Relaxed structures: Fm-3m Li2O(111) on P-3m1 MgAl2C2(0001)

1 cell of Li2O(111) on 1 of MgAl2C2(0001), with [01-1] along [11-20]; the film is strained by +4.3% and +4.3% in the plane and −1.8% along its normal. The learned potential PET-MAD placed the film on the substrate, for up to three pairs of terminations. DFT then relaxed up to 6 Å on each side of the interface, with the rest of the substrate held and the rest of the film rigid, and the same atoms of each slab alone.

The interface (8 Al, 8 C, 14 Li, 4 Mg and 7 O atoms), relaxed in r2SCAN+rVV10:
41
Lattice="3.3662 0 0 -1.6831 2.9152 0 0 0 53.76" pbc="T T F"
Al 1.682 0.975 7.156
C 0 1.946 7.587
Mg 0.001 0.004 9.173
C 1.684 0.973 10.729
Al -0.001 1.944 11.19
Al 1.683 0.972 12.922
C 0 1.944 13.386
Mg 0 0 14.94
C 1.683 0.972 16.494
Al 0 1.944 16.958
Al 1.683 0.972 18.682
C 0 1.944 19.147
Mg 0 0 20.7
C 1.683 0.972 22.254
Al 0 1.944 22.718
Al 1.683 0.972 24.444
C 0 1.944 24.907
Mg 3.366 0 26.463
C 1.683 0.972 28.038
Al -0.001 1.944 28.486
Li 1.682 0.972 30.114
O -0.001 1.944 30.661
Li 3.365 0 31.273
Li -0.001 1.944 32.592
O 3.365 0 33.219
Li 1.682 0.972 33.868
Li 3.365 0 35.157
O 1.682 0.972 35.804
Li -0.001 1.944 36.451
Li 1.682 0.972 37.745
O -0.001 1.944 38.392
Li 3.365 0 39.039
Li -0.001 1.944 40.333
O 3.365 0 40.98
Li 1.682 0.972 41.627
Li 0.001 0.001 42.911
O 1.683 0.976 43.549
Li 0.001 1.942 44.188
Li 1.682 0.976 45.477
O 0.001 1.942 46.121
Li -1.683 2.914 46.718

The strained slab of Fm-3m Li2O(111) alone (14 Li and 7 O atoms), relaxed in r2SCAN+rVV10:
21
Lattice="3.3662 0 0 -1.6831 2.9152 0 0 0 30.24" pbc="T T F"
Li 1.68 0.971 6.774
O -0.003 1.943 7.366
Li 1.68 2.914 8.016
Li -0.003 1.943 9.311
O 1.68 2.914 9.952
Li 1.679 0.971 10.595
Li 1.679 2.915 11.884
O 1.679 0.971 12.531
Li -0.004 1.943 13.178
Li 1.679 0.971 14.473
O -0.004 1.943 15.12
Li 1.679 2.915 15.767
Li -0.004 1.943 17.061
O 1.679 2.915 17.708
Li 1.679 0.971 18.355
Li 3.364 0 19.638
O 1.68 0.975 20.276
Li -0.002 1.941 20.916
Li 1.68 0.975 22.204
O -0.002 1.941 22.849
Li 1.681 2.914 23.446
